Relaxed crystal structures

NiHfS2 (Pnma), relaxed in r2SCAN:
{"group": "Pnma", "cell": {"a": 12.456, "b": 3.687, "c": 5.848}, "sites": [["Hf", "4c", 0.1202, 0.25, -0.017], ["Ni", "4c", 0.4614, 0.25, 0.1572], ["S", "4c", 0.2893, 0.25, 0.261], ["S", "4c", 0.4477, 0.25, 0.7608]]}

PdHfS2 (Pnma), relaxed in r2SCAN:
{"group": "Pnma", "cell": {"a": 13.041, "b": 3.709, "c": 6.123}, "sites": [["Hf", "4c", 0.125, 0.25, -0.0444], ["Pd", "4c", 0.4371, 0.25, 0.1167], ["S", "4c", 0.2729, 0.25, 0.2704], ["S", "4c", 0.4464, 0.25, 0.7117]]}

CuTaS2 (Pnma), relaxed in r2SCAN:
{"group": "Pnma", "cell": {"a": 13.333, "b": 3.374, "c": 5.837}, "sites": [["Ta", "4c", 0.2485, 0.25, 0.9031], ["Cu", "4c", 0.0355, 0.25, 0.8649], ["S", "4c", 0.1341, 0.25, 0.5566], ["S", "4c", 0.3687, 0.25, 0.579]]}

CuIrS2 (Pnma), relaxed in r2SCAN:
{"group": "Pnma", "cell": {"a": 11.224, "b": 3.629, "c": 6.319}, "sites": [["Ir", "4c", 0.1381, 0.25, 0.0023], ["Cu", "4c", 0.4188, 0.25, 0.0088], ["S", "4c", 0.2988, 0.25, 0.276], ["S", "4c", 0.4542, 0.25, 0.6783]]}

CuTiS2 (Pnma), no spin, relaxed in r2SCAN:
{"group": "Pnma", "cell": {"a": 12.325, "b": 3.468, "c": 6.051}, "sites": [["Ti", "4c", 0.1273, 0.25, -0.0197], ["Cu", "4c", 0.4378, 0.25, 0.1078], ["S", "4c", 0.2788, 0.25, 0.2736], ["S", "4c", 0.4544, 0.25, 0.733]]}

PdThS2 (Pnma), relaxed in r2SCAN:
{"group": "Pnma", "cell": {"a": 7.33, "b": 3.906, "c": 11.925}, "sites": [["Th", "4c", 0.3697, 0.25, 0.1488], ["Pd", "4c", 0.759, 0.75, 0.1292], ["S", "4c", 0.6903, 0.25, 0.0172], ["S", "4c", 0.064, 0.75, 0.2091]]}
